Relaxed structures from a DFT study of Ti on Zr's site in HfZrO4 (P21)

They can include metastable forms and reference structures, such as a clean host or a free molecule. Learned potentials proposed many of the starting structures, and made any amorphous part.

A periodic cell (Hf16O64TiZr15), relaxed in r2SCAN:
96
Lattice="-0.0046 0 10.5321 10.0993 0 5.2652 -0.0023 10.1551 5.266" pbc="T T T"
O 2.145 0.807 1.938
Ti 1.238 2.529 2.42
Zr 3.856 0.007 2.784
O 2.747 3.196 3.314
O 0.236 1.342 3.803
O 5.224 1.267 3.844
O 0.178 6.363 3.859
O 0.167 3.839 4.09
O 2.87 0.71 4.575
O 7.896 0.747 4.56
O 2.838 5.816 4.558
Hf 3.848 2.514 5.099
Hf 1.178 0.012 5.421
Hf 1.159 5.079 5.426
O 2.199 3.284 5.969
O 7.265 3.302 5.971
O 2.221 8.404 5.988
O 4.851 1.275 6.454
O 9.91 1.275 6.46
O 4.85 6.347 6.458
O 4.865 3.806 6.68
O 2.16 0.719 7.188
O 7.211 0.717 7.178
O 2.158 5.799 7.186
O 7.203 5.779 7.185
Zr 1.176 2.549 7.736
Zr 6.229 2.547 7.736
Zr 1.176 7.623 7.735
Zr 6.236 7.615 7.734
Zr 3.863 0.002 8.063
Zr 8.945 0.049 8.051
Zr 3.857 5.084 8.067
Zr 8.932 5.065 8.066
O 2.869 3.256 8.631
O 7.921 3.253 8.615
O 2.882 8.33 8.612
O 7.94 8.334 8.608
O 0.173 1.28 9.121
O 5.228 1.269 9.122
O 5.219 6.348 9.126
O 0.175 6.356 9.13
O 5.23 3.808 9.344
O 0.192 8.916 9.328
O 5.24 8.887 9.331
O 0.169 3.816 9.361
O 2.845 0.742 9.833
O 7.923 0.746 9.819
O 2.837 5.814 9.842
O 7.89 5.829 9.827
Hf 8.943 2.556 10.345
Hf 3.868 2.533 10.373
Hf 3.871 7.619 10.364
Hf 8.924 7.624 10.359
Hf 1.163 0.021 10.706
Hf 6.239 0 10.692
Hf 1.172 5.058 10.724
Hf 6.225 5.078 10.697
Hf 6.221 10.153 10.694
O 7.249 3.284 11.232
O 2.199 8.369 11.233
O 7.247 8.358 11.229
O 2.178 3.244 11.266
O 4.856 1.263 11.718
O 9.91 1.275 11.711
O 4.843 6.343 11.731
O 9.899 6.356 11.728
O 4.846 3.799 11.947
O 4.869 8.887 11.94
O 9.922 8.896 11.934
O 9.915 3.814 11.956
O 7.212 0.715 12.444
O 2.157 5.804 12.45
O 7.199 5.785 12.452
Zr 6.231 2.544 12.995
Zr 1.177 7.628 12.996
Zr 6.241 7.625 13.005
Zr 8.915 0.008 13.322
Zr 3.848 5.09 13.32
Zr 8.904 5.089 13.341
O 7.913 3.262 13.893
O 2.883 8.323 13.882
O 7.943 8.338 13.872
O 5.214 6.344 14.384
O 5.165 3.802 14.602
O 0.193 8.903 14.601
O 5.24 8.886 14.604
O 7.876 5.837 15.092
Hf 8.926 2.533 15.647
Hf 3.871 7.62 15.632
Hf 8.924 7.624 15.62
Hf 6.208 5.074 15.967
O 7.254 8.364 16.499
O 9.888 6.327 16.992
O 4.874 8.886 17.203
O 9.915 8.885 17.195
O 9.988 3.759 17.274

A periodic cell (Hf16O64TiZr15, charge +2), relaxed in r2SCAN:
96
Lattice="-0.0046 0 10.5321 10.0993 0 5.2652 -0.0023 10.1551 5.266" pbc="T T T"
O 2.072 0.777 1.953
Ti 0.884 2.351 2.451
Zr 3.833 0.021 2.798
O 0.143 1.277 3.812
O 5.229 1.265 3.894
O 0.192 6.339 3.859
O 0.25 3.754 4.045
O 2.806 0.864 4.52
O 2.835 5.796 4.493
O 7.918 0.746 4.575
Hf 3.948 2.448 5.26
Hf 1.189 0.002 5.438
Hf 1.176 5.078 5.418
O 2.248 3.304 5.924
O 7.219 3.26 5.95
O 2.226 8.397 5.99
O 4.896 1.234 6.513
O 9.878 1.283 6.473
O 4.853 6.324 6.463
O 4.878 3.779 6.728
O 7.211 0.689 7.198
O 2.216 0.768 7.172
O 2.177 5.806 7.162
O 7.205 5.755 7.179
Zr 1.189 2.551 7.736
Zr 1.183 7.63 7.735
Zr 6.285 2.54 7.758
Zr 6.234 7.606 7.751
Zr 3.859 5.091 8.083
Zr 8.937 5.067 8.066
O 7.981 3.232 8.61
O 7.934 8.329 8.626
O 2.86 8.376 8.641
O 2.841 3.284 8.754
O 0.184 1.288 9.121
O 5.218 6.344 9.14
O 0.177 6.363 9.148
O 5.25 1.264 9.157
O 5.291 3.803 9.322
O 5.223 8.889 9.345
O 0.201 3.819 9.363
O 0.186 8.9 9.355
O 7.919 5.804 9.82
O 2.819 5.852 9.817
O 7.906 0.727 9.853
O 2.854 0.766 9.852
Hf 4.004 2.506 10.33
Hf 8.927 2.54 10.382
Hf 3.863 7.634 10.37
Hf 8.943 7.612 10.363
Hf 1.185 0.005 10.706
Hf 6.251 5.083 10.697
Hf 1.128 5.156 10.691
Hf 6.255 10.121 10.694
O 7.253 3.273 11.238
O 7.269 8.351 11.246
O 2.225 8.436 11.259
O 2.313 3.312 11.452
O 9.937 1.271 11.716
O 4.867 6.364 11.731
O 9.908 6.351 11.738
O 4.847 1.259 11.765
O 4.883 3.824 11.918
O 9.931 3.808 11.945
O 9.925 8.892 11.939
O 4.879 8.883 11.952
O 2.189 5.902 12.366
O 7.213 0.732 12.473
O 7.209 5.788 12.45
O 2.527 3.372 12.943
Zr 6.215 2.542 13.011
Zr 1.183 7.642 13.014
Zr 6.238 7.628 13.009
Zr 3.889 5.199 13.245
Zr 8.916 -0.001 13.335
Zr 8.908 5.102 13.334
Zr 8.873 10.107 13.339
Zr 3.867 10.129 13.361
O 7.889 3.288 13.9
O 2.89 8.331 13.903
O 7.94 8.301 13.899
O 5.249 6.346 14.395
O 4.982 3.79 14.583
O 0.197 8.893 14.61
O 5.241 8.879 14.628
O 7.889 5.811 15.11
Hf 8.906 2.555 15.609
Hf 8.913 7.624 15.65
Hf 3.877 7.605 15.652
Hf 6.204 5.06 15.968
Hf 6.238 10.132 16.004
O 7.252 8.361 16.526
O 9.886 6.342 17.008
O 9.953 3.757 17.213
O 4.863 8.874 17.23
O 9.924 8.888 17.213

A periodic cell (Hf16O64TiZr15, charge -2, atomic moments summing to 1.7 μB), relaxed in r2SCAN:
96
Lattice="-0.0046 0 10.5321 10.0993 0 5.2652 -0.0023 10.1551 5.266" pbc="T T T"
O 2.177 0.703 1.898
Ti 1.168 2.507 2.416
Zr 3.836 0.018 2.788
O 2.908 3.247 3.365
O 0.186 6.372 3.849
O 0.201 1.266 3.931
O 5.238 1.259 3.859
O 0.136 3.858 4.101
O 2.874 0.704 4.586
O 7.889 0.738 4.563
O 2.834 5.831 4.569
Hf 3.844 2.538 5.055
Hf 1.151 0.036 5.423
Hf 6.218 0.003 5.442
Hf 1.156 5.068 5.413
O 2.187 3.272 5.974
O 7.23 3.265 5.958
O 2.203 8.354 5.961
O 9.843 1.232 6.479
O 4.843 1.273 6.467
O 4.853 6.353 6.458
O 4.86 3.817 6.666
O 2.143 0.712 7.193
O 7.19 0.699 7.198
O 2.151 5.78 7.186
O 7.209 5.778 7.187
Zr 6.223 2.539 7.727
Zr 1.181 2.559 7.744
Zr 1.181 7.617 7.729
Zr 6.235 7.62 7.735
Zr 8.956 5.051 8.047
Zr 3.861 0.022 8.064
Zr 8.959 0.056 8.072
Zr 3.857 5.083 8.063
O 2.904 3.242 8.597
O 7.917 3.242 8.608
O 2.901 8.306 8.593
O 7.945 8.332 8.601
O 5.233 1.264 9.13
O 5.229 6.339 9.112
O 0.169 6.351 9.123
O 0.185 1.287 9.156
O 0.212 3.82 9.316
O 5.237 3.812 9.341
O 0.199 8.884 9.328
O 5.25 8.874 9.34
O 7.89 0.744 9.832
O 2.842 0.756 9.824
O 2.837 5.833 9.817
O 7.894 5.836 9.821
Hf 8.953 2.545 10.34
Hf 3.858 2.552 10.39
Hf 3.868 7.614 10.364
Hf 8.926 7.623 10.355
Hf 1.169 0.03 10.742
Hf 6.22 0.004 10.699
Hf 1.177 5.055 10.742
Hf 6.234 5.074 10.695
O 7.27 3.281 11.24
O 2.256 3.368 11.222
O 7.246 8.35 11.227
O 2.196 8.376 11.221
O 4.86 1.276 11.727
O 4.871 6.349 11.702
O 9.901 6.347 11.717
O 9.884 1.291 11.771
O 4.906 3.812 11.942
O 9.921 3.817 11.949
O 4.864 8.885 11.946
O 9.918 8.872 11.939
O 2.173 5.864 12.444
O 7.202 0.696 12.455
O 7.215 5.785 12.455
Zr 6.243 2.544 13.008
Zr 6.229 7.612 13.002
Zr 1.176 7.657 12.988
Zr 8.917 0.027 13.349
Zr 3.804 5.012 13.33
Zr 8.92 5.081 13.331
O 7.955 3.244 13.885
O 2.886 8.347 13.878
O 7.938 8.326 13.87
O 5.213 6.329 14.382
O 5.266 3.796 14.6
O 0.188 8.91 14.602
O 5.241 8.883 14.599
O 7.889 5.82 15.096
Hf 3.867 7.611 15.616
Hf 8.922 7.621 15.615
Hf 8.953 2.554 15.665
Hf 6.214 5.071 15.969
O 7.244 8.351 16.492
O 9.903 6.374 17.001
O 9.855 3.828 17.131
O 4.866 8.885 17.2
O 9.903 8.912 17.191

A periodic cell (Hf16O64TiZr15, charge -1, atomic moments summing to 0.9 μB), relaxed in r2SCAN:
96
Lattice="-0.0046 0 10.5321 10.0993 0 5.2652 -0.0023 10.1551 5.266" pbc="T T T"
O 2.142 0.748 1.934
Ti 1.2 2.485 2.405
Zr 3.856 0.011 2.792
O 2.845 3.251 3.35
O 5.232 1.266 3.85
O 0.181 6.365 3.849
O 0.223 1.282 3.88
O 0.161 3.838 4.087
O 2.871 0.711 4.579
O 7.895 0.749 4.567
O 2.838 5.833 4.571
Hf 3.844 2.536 5.066
Hf 1.163 0.023 5.425
Hf 6.222 0.004 5.439
Hf 1.164 5.07 5.416
O 2.196 3.278 5.98
O 7.26 3.289 5.969
O 2.211 8.379 5.973
O 9.873 1.25 6.479
O 4.848 1.275 6.46
O 4.854 6.353 6.459
O 4.866 3.814 6.669
O 2.151 0.713 7.193
O 7.202 0.707 7.191
O 2.156 5.784 7.189
O 7.21 5.78 7.187
Zr 6.224 2.543 7.73
Zr 1.183 2.555 7.743
Zr 1.182 7.619 7.731
Zr 6.239 7.619 7.734
Zr 3.862 0.016 8.066
Zr 8.947 0.042 8.07
Zr 3.862 5.085 8.064
Zr 8.943 5.055 8.056
O 2.891 3.247 8.619
O 7.926 3.242 8.61
O 2.891 8.321 8.602
O 7.941 8.336 8.606
O 0.183 1.284 9.147
O 5.233 1.269 9.129
O 5.228 6.348 9.117
O 0.173 6.353 9.122
O 0.199 3.818 9.341
O 5.239 3.811 9.341
O 0.196 8.892 9.331
O 5.242 8.887 9.337
O 7.906 0.743 9.83
O 2.844 0.753 9.841
O 2.846 5.821 9.829
O 7.895 5.831 9.823
Hf 8.952 2.548 10.344
Hf 3.868 2.55 10.385
Hf 3.873 7.617 10.366
Hf 8.924 7.62 10.357
Hf 1.164 0.022 10.721
Hf 6.227 0.002 10.697
Hf 1.182 5.062 10.729
Hf 6.231 5.077 10.697
O 7.27 3.283 11.236
O 2.198 8.366 11.226
O 7.245 8.355 11.227
O 2.236 3.322 11.262
O 4.854 1.27 11.729
O 9.895 1.282 11.746
O 4.862 6.346 11.713
O 9.905 6.349 11.717
O 4.895 3.808 11.943
O 4.865 8.888 11.945
O 9.919 8.883 11.938
O 9.924 3.814 11.95
O 7.206 0.702 12.452
O 2.163 5.83 12.452
O 7.214 5.786 12.453
Zr 6.247 2.546 13.002
Zr 1.176 7.643 12.992
Zr 6.23 7.615 13.002
Zr 8.917 0.021 13.34
Zr 3.821 5.036 13.328
Zr 8.918 5.084 13.332
O 7.947 3.247 13.888
O 2.881 8.341 13.88
O 7.938 8.327 13.871
O 5.215 6.334 14.384
O 5.237 3.797 14.603
O 0.189 8.905 14.603
O 5.24 8.885 14.601
O 7.888 5.823 15.094
Hf 3.869 7.616 15.622
Hf 8.924 7.62 15.619
Hf 8.946 2.55 15.66
Hf 6.213 5.077 15.967
O 7.247 8.355 16.492
O 9.897 6.348 16.993
O 9.949 3.79 17.21
O 4.87 8.889 17.205
O 9.908 8.899 17.195

A periodic cell (Hf32O128TiZr31), relaxed in r2SCAN:
192
Lattice="10.1016 -10.1551 -0.0009 -10.1016 -10.1551 0.0009 -10.097 0 -10.5312" pbc="T T T"
Hf -13.972 -15.222 -10.353
Hf -13.973 -10.153 -10.361
Hf -8.925 -10.15 -10.362
Hf -3.872 -10.152 -10.359
Hf -19.031 -10.132 -10.358
Hf -13.978 -5.073 -10.361
Hf -8.926 -5.07 -10.358
Hf -8.919 -15.254 -10.34
O -7.914 -17.07 -9.797
O -12.943 -11.952 -9.834
O -2.846 -11.953 -9.833
O -7.897 -11.946 -9.833
O -12.955 -6.872 -9.83
O -7.896 -6.869 -9.828
O -2.82 -6.855 -9.824
O -7.878 -1.754 -9.81
O -10.297 -13.982 -9.337
O -5.249 -13.963 -9.327
O -15.344 -8.882 -9.335
O -10.294 -8.878 -9.333
O -5.241 -8.879 -9.333
O -0.179 -8.875 -9.337
O -10.295 -3.793 -9.33
O -5.243 -3.799 -9.331
O -10.198 -16.548 -9.054
O -5.25 -16.504 -9.122
O -15.325 -11.418 -9.122
O -10.283 -11.425 -9.13
O -5.225 -11.422 -9.124
O -0.172 -11.409 -9.129
O -10.285 -6.338 -9.122
O -5.224 -6.34 -9.125
O -7.951 -19.51 -8.594
O -12.986 -14.524 -8.604
O -7.932 -14.505 -8.614
O -2.893 -14.526 -8.609
O -12.991 -9.441 -8.609
O -7.943 -9.445 -8.607
O -2.88 -9.438 -8.614
O -7.943 -4.359 -8.608
Ti -8.859 -17.787 -8.115
Zr -13.959 -12.687 -8.062
Zr -8.917 -12.679 -8.066
Zr -3.853 -12.681 -8.058
Zr -13.973 -7.607 -8.066
Zr -8.916 -7.602 -8.063
Zr -3.86 -7.603 -8.064
Zr -8.918 -2.52 -8.063
Zr -11.257 -15.246 -7.725
Zr -6.248 -15.22 -7.746
Zr -16.343 -10.14 -7.74
Zr -11.283 -10.141 -7.733
Zr -6.23 -10.145 -7.733
Zr -1.147 -10.102 -7.742
Zr -11.288 -5.059 -7.728
Zr -6.233 -5.063 -7.731
O -7.346 -17.115 -7.224
O -12.256 -11.976 -7.187
O -7.206 -11.985 -7.188
O -2.148 -11.972 -7.194
O -12.276 -6.895 -7.182
O -7.208 -6.905 -7.187
O -2.166 -6.902 -7.183
O -7.211 -1.818 -7.19
O -4.877 -13.968 -6.679
O -9.914 -13.945 -6.669
O -14.978 -8.882 -6.683
O -9.922 -8.873 -6.669
O -4.859 -8.883 -6.67
O 0.246 -8.812 -6.731
O -9.923 -3.79 -6.667
O -4.87 -3.801 -6.669
O -4.927 -16.508 -6.47
O -14.956 -11.415 -6.466
O -9.903 -11.41 -6.466
O -4.849 -11.421 -6.464
O 0.2 -11.39 -6.469
O -9.911 -6.333 -6.46
O -4.857 -6.339 -6.461
O -9.923 -16.469 -6.44
O -7.25 -14.504 -5.975
O -2.214 -14.48 -5.968
O -12.308 -9.405 -5.969
O -7.25 -9.41 -5.967
O -2.167 -9.411 -5.972
O -7.256 -4.328 -5.966
O -2.196 -4.328 -5.965
O 2.878 -9.446 -5.95
Hf -1.145 -7.596 -5.452
Hf -6.25 -17.791 -5.433
Hf -11.273 -12.687 -5.437
Hf -6.222 -12.693 -5.439
Hf -1.172 -12.677 -5.442
Hf -11.278 -7.608 -5.435
Hf -6.221 -7.612 -5.434
Hf -6.223 -2.53 -5.435
Hf -8.934 -15.23 -5.101
Hf -3.891 -15.237 -5.102
Hf -13.981 -10.15 -5.097
Hf -8.926 -10.149 -5.096
Hf -3.859 -10.148 -5.103
Hf 1.182 -10.141 -5.104
Hf -8.929 -5.068 -5.091
Hf -3.869 -5.074 -5.095
O -2.859 -17.028 -4.575
O -7.895 -11.949 -4.566
O -2.844 -11.947 -4.567
O 2.201 -11.95 -4.565
O -7.898 -6.871 -4.563
O -2.837 -6.869 -4.563
O 2.202 -6.875 -4.565
O -2.849 -1.791 -4.566
O -5.246 -13.958 -4.072
O -0.2 -13.952 -4.069
O -10.297 -8.876 -4.069
O -5.238 -8.88 -4.072
O -0.184 -8.875 -4.082
O 4.849 -8.872 -4.073
O -5.246 -3.799 -4.067
O -0.196 -3.797 -4.066
O -5.237 -16.497 -3.858
O -0.181 -16.496 -3.856
O -10.278 -11.415 -3.86
O -5.226 -11.419 -3.866
O -0.18 -11.413 -3.867
O 4.871 -11.416 -3.862
O -5.231 -6.343 -3.856
O -0.174 -6.337 -3.844
O -2.897 -19.599 -3.344
O -7.941 -14.519 -3.338
O -2.902 -14.531 -3.349
O 2.156 -14.524 -3.34
O -7.94 -9.442 -3.344
O -2.888 -9.446 -3.347
O 2.162 -9.442 -3.343
O -2.894 -4.366 -3.339
Zr -3.868 -17.755 -2.796
Zr -8.915 -12.682 -2.797
Zr -3.866 -12.685 -2.801
Zr 1.179 -12.684 -2.8
Zr -8.919 -7.605 -2.798
Zr -3.862 -7.604 -2.802
Zr 1.184 -7.603 -2.794
Zr -3.868 -2.527 -2.798
Zr -6.236 -15.219 -2.465
Zr -1.189 -15.221 -2.464
Zr -11.287 -10.142 -2.469
Zr -6.229 -10.146 -2.471
Zr -1.181 -10.144 -2.472
Zr 3.866 -10.146 -2.465
Zr -6.236 -5.067 -2.462
Zr -1.183 -5.062 -2.464
O -2.156 -17.066 -1.926
O -7.206 -11.983 -1.92
O -2.155 -11.987 -1.927
O 2.893 -11.991 -1.922
O -7.222 -6.903 -1.906
O -2.159 -6.903 -1.917
O 2.893 -6.903 -1.919
O -2.156 -1.828 -1.925
O -4.872 -13.954 -1.403
O 0.182 -13.962 -1.404
O -9.917 -8.88 -1.407
O -4.871 -8.881 -1.407
O 0.178 -8.879 -1.407
O 5.232 -8.88 -1.405
O -4.873 -3.803 -1.402
O 0.18 -3.798 -1.401
O -4.853 -16.493 -1.192
O 0.187 -16.497 -1.179
O -9.903 -11.408 -1.194
O -4.853 -11.418 -1.199
O 0.196 -11.417 -1.202
O 5.244 -11.419 -1.196
O -4.86 -6.342 -1.193
O 0.194 -6.338 -1.191
O -2.207 -14.485 -0.707
O 2.849 -14.506 -0.688
O -7.25 -9.414 -0.697
O -2.203 -9.41 -0.703
O 2.847 -9.41 -0.7
O 7.904 -9.411 -0.699
O -2.207 -4.331 -0.696
O 2.845 -4.324 -0.695
Hf -1.162 -17.774 -0.157
Hf -6.223 -12.682 -0.165
Hf -1.17 -12.696 -0.173
Hf 3.874 -12.694 -0.166
Hf -6.231 -7.62 -0.165
Hf -1.178 -7.61 -0.169
Hf 3.878 -7.61 -0.168
Hf -1.173 -2.528 -0.171

A periodic cell (Hf32O128TiZr31, charge +2), relaxed in r2SCAN:
192
Lattice="10.1016 -10.1551 -0.0009 -10.1016 -10.1551 0.0009 -10.097 0 -10.5312" pbc="T T T"
Hf -13.984 -15.216 -10.355
Hf -8.972 -15.143 -10.371
Hf -13.96 -10.168 -10.352
Hf -19.012 -10.149 -10.362
Hf -8.933 -10.135 -10.37
Hf -3.886 -10.141 -10.366
Hf -13.944 -5.067 -10.378
Hf -8.932 -5.066 -10.364
O -12.957 -11.944 -9.827
O -7.908 -11.908 -9.839
O -2.832 -11.928 -9.823
O -12.951 -6.882 -9.844
O -7.9 -6.859 -9.833
O -2.838 -6.851 -9.823
O -7.877 -1.749 -9.811
O -7.769 -17 -9.592
O -10.324 -13.961 -9.34
O -5.233 -13.933 -9.345
O -15.356 -8.884 -9.315
O -10.299 -8.871 -9.344
O -5.256 -8.864 -9.336
O -0.231 -8.861 -9.317
O -10.296 -3.789 -9.335
O -5.248 -3.792 -9.334
O -5.208 -16.473 -9.161
O -10.226 -16.544 -9.115
O -15.335 -11.41 -9.116
O -10.296 -11.415 -9.137
O -5.236 -11.408 -9.132
O -0.176 -11.406 -9.132
O -10.293 -6.333 -9.124
O -5.236 -6.331 -9.123
O -7.921 -14.407 -8.692
O -8.037 -19.528 -8.584
O -12.994 -14.518 -8.608
O -2.891 -14.51 -8.627
O -12.999 -9.429 -8.605
O -7.951 -9.432 -8.61
O -2.921 -9.446 -8.607
O -7.94 -4.341 -8.616
Ti -9.229 -17.95 -8.085
O -7.558 -16.942 -8.12
Zr -13.977 -12.68 -8.055
Zr -8.923 -12.654 -8.069
Zr -3.865 -12.663 -8.078
Zr -13.979 -7.611 -8.068
Zr -8.924 -7.598 -8.065
Zr -3.887 -7.596 -8.062
Zr -8.927 -2.52 -8.059
Zr -6.21 -15.105 -7.833
Zr -11.288 -15.243 -7.74
Zr -1.251 -10.197 -7.742
Zr -16.373 -10.129 -7.744
Zr -11.285 -10.141 -7.736
Zr -6.243 -10.134 -7.736
Zr -11.293 -5.054 -7.728
Zr -6.246 -5.061 -7.731
O -12.27 -11.973 -7.184
O -7.205 -11.981 -7.197
O -2.162 -12.003 -7.181
O -12.328 -6.865 -7.162
O -7.227 -6.888 -7.168
O -2.156 -6.916 -7.197
O -7.239 -1.776 -7.165
O -9.925 -13.974 -6.693
O -4.848 -13.96 -6.691
O -14.983 -8.88 -6.652
O -9.934 -8.872 -6.672
O -4.877 -8.876 -6.668
O 0.133 -8.881 -6.737
O -9.932 -3.796 -6.665
O -4.879 -3.795 -6.665
O -9.872 -16.558 -6.514
O -5.123 -16.512 -6.496
O -14.98 -11.407 -6.464
O -9.906 -11.416 -6.467
O -4.86 -11.421 -6.467
O 0.178 -11.408 -6.456
O -9.928 -6.34 -6.454
O -4.86 -6.337 -6.462
O -7.267 -14.51 -6.059
O -2.218 -14.493 -5.959
O -12.299 -9.409 -5.968
O -7.263 -9.401 -5.965
O -2.207 -9.419 -5.969
O 2.807 -9.304 -6.022
O -7.27 -4.31 -5.968
O -2.197 -4.35 -5.976
Hf -11.27 -12.7 -5.446
Hf -6.229 -12.697 -5.448
Hf -1.179 -12.697 -5.422
Hf -11.282 -7.613 -5.428
Hf -6.227 -7.611 -5.431
Hf -1.185 -7.611 -5.447
Hf -6.22 -2.531 -5.429
Hf -6.155 -17.859 -5.296
Hf -3.9 -15.255 -5.114
Hf -8.929 -15.232 -5.144
Hf -13.942 -10.188 -5.096
Hf -3.887 -10.155 -5.096
Hf 1.187 -10.165 -5.104
Hf -8.932 -10.147 -5.094
Hf -8.931 -5.075 -5.091
Hf -3.884 -5.065 -5.098
O 2.234 -6.86 -4.694
O -2.892 -17.052 -4.59
O -7.894 -11.947 -4.575
O -2.849 -11.945 -4.562
O 2.215 -11.915 -4.553
O -2.849 -6.865 -4.578
O -2.846 -1.814 -4.571
O -7.887 -6.856 -4.515
O -5.254 -13.98 -4.094
O -0.197 -13.954 -4.058
O -10.292 -8.87 -4.058
O -5.249 -8.885 -4.062
O -0.169 -8.885 -4.115
O -5.253 -3.804 -4.063
O -0.192 -3.805 -4.084
O 4.893 -8.915 -4.029
O -10.28 -11.419 -3.863
O -5.238 -11.432 -3.865
O -0.173 -11.416 -3.86
O 4.879 -11.429 -3.853
O -5.245 -6.346 -3.856
O -0.163 -6.344 -3.898
O -5.215 -16.525 -3.829
O -0.192 -16.495 -3.845
O -7.935 -14.528 -3.391
O -2.908 -14.54 -3.369
O -2.887 -9.435 -3.356
O 2.203 -9.405 -3.389
O -2.873 -19.606 -3.34
O 2.155 -14.508 -3.342
O -7.943 -9.433 -3.33
O -2.894 -4.372 -3.348
Zr -3.841 -17.77 -2.763
Zr -8.916 -12.691 -2.813
Zr -3.872 -12.692 -2.808
Zr 1.181 -12.673 -2.798
Zr -8.924 -7.601 -2.785
Zr -3.844 -7.597 -2.827
Zr 1.185 -7.602 -2.827
Zr -3.865 -2.538 -2.79
Zr -6.241 -15.217 -2.47
Zr -1.194 -15.199 -2.472
Zr -6.239 -10.158 -2.473
Zr -11.272 -10.146 -2.459
Zr -1.187 -10.142 -2.48
Zr -6.242 -5.058 -2.461
Zr -1.17 -5.065 -2.486
Zr 3.869 -10.158 -2.447
O 2.891 -6.906 -1.958
O -2.139 -17.044 -1.93
O -7.216 -11.976 -1.922
O -2.165 -11.985 -1.93
O 2.884 -11.972 -1.918
O -2.139 -6.909 -1.942
O -2.161 -1.818 -1.92
O -7.262 -6.871 -1.77
O -4.878 -13.954 -1.411
O 0.179 -13.942 -1.39
O -9.918 -8.869 -1.381
O -4.854 -8.875 -1.398
O 0.183 -8.867 -1.442
O 5.23 -8.885 -1.398
O -4.886 -3.805 -1.401
O 0.182 -3.797 -1.417
O -4.855 -16.496 -1.187
O 0.213 -16.481 -1.161
O -9.9 -11.413 -1.196
O -4.859 -11.414 -1.198
O 0.186 -11.406 -1.205
O 5.239 -11.423 -1.191
O -4.815 -6.34 -1.235
O 0.203 -6.333 -1.213
O -2.212 -14.477 -0.714
O 2.828 -14.47 -0.706
O -7.241 -9.389 -0.682
O -2.195 -9.422 -0.703
O 2.838 -9.399 -0.713
O 7.893 -9.384 -0.698
O -2.192 -4.326 -0.719
O 2.837 -4.323 -0.716
Hf -1.194 -17.745 -0.184
Hf -6.225 -12.684 -0.17
Hf -1.194 -12.667 -0.178
Hf 3.853 -12.672 -0.171
Hf -6.095 -7.642 -0.218
Hf -1.171 -7.608 -0.184
Hf 3.867 -7.603 -0.173
Hf -1.168 -2.527 -0.179
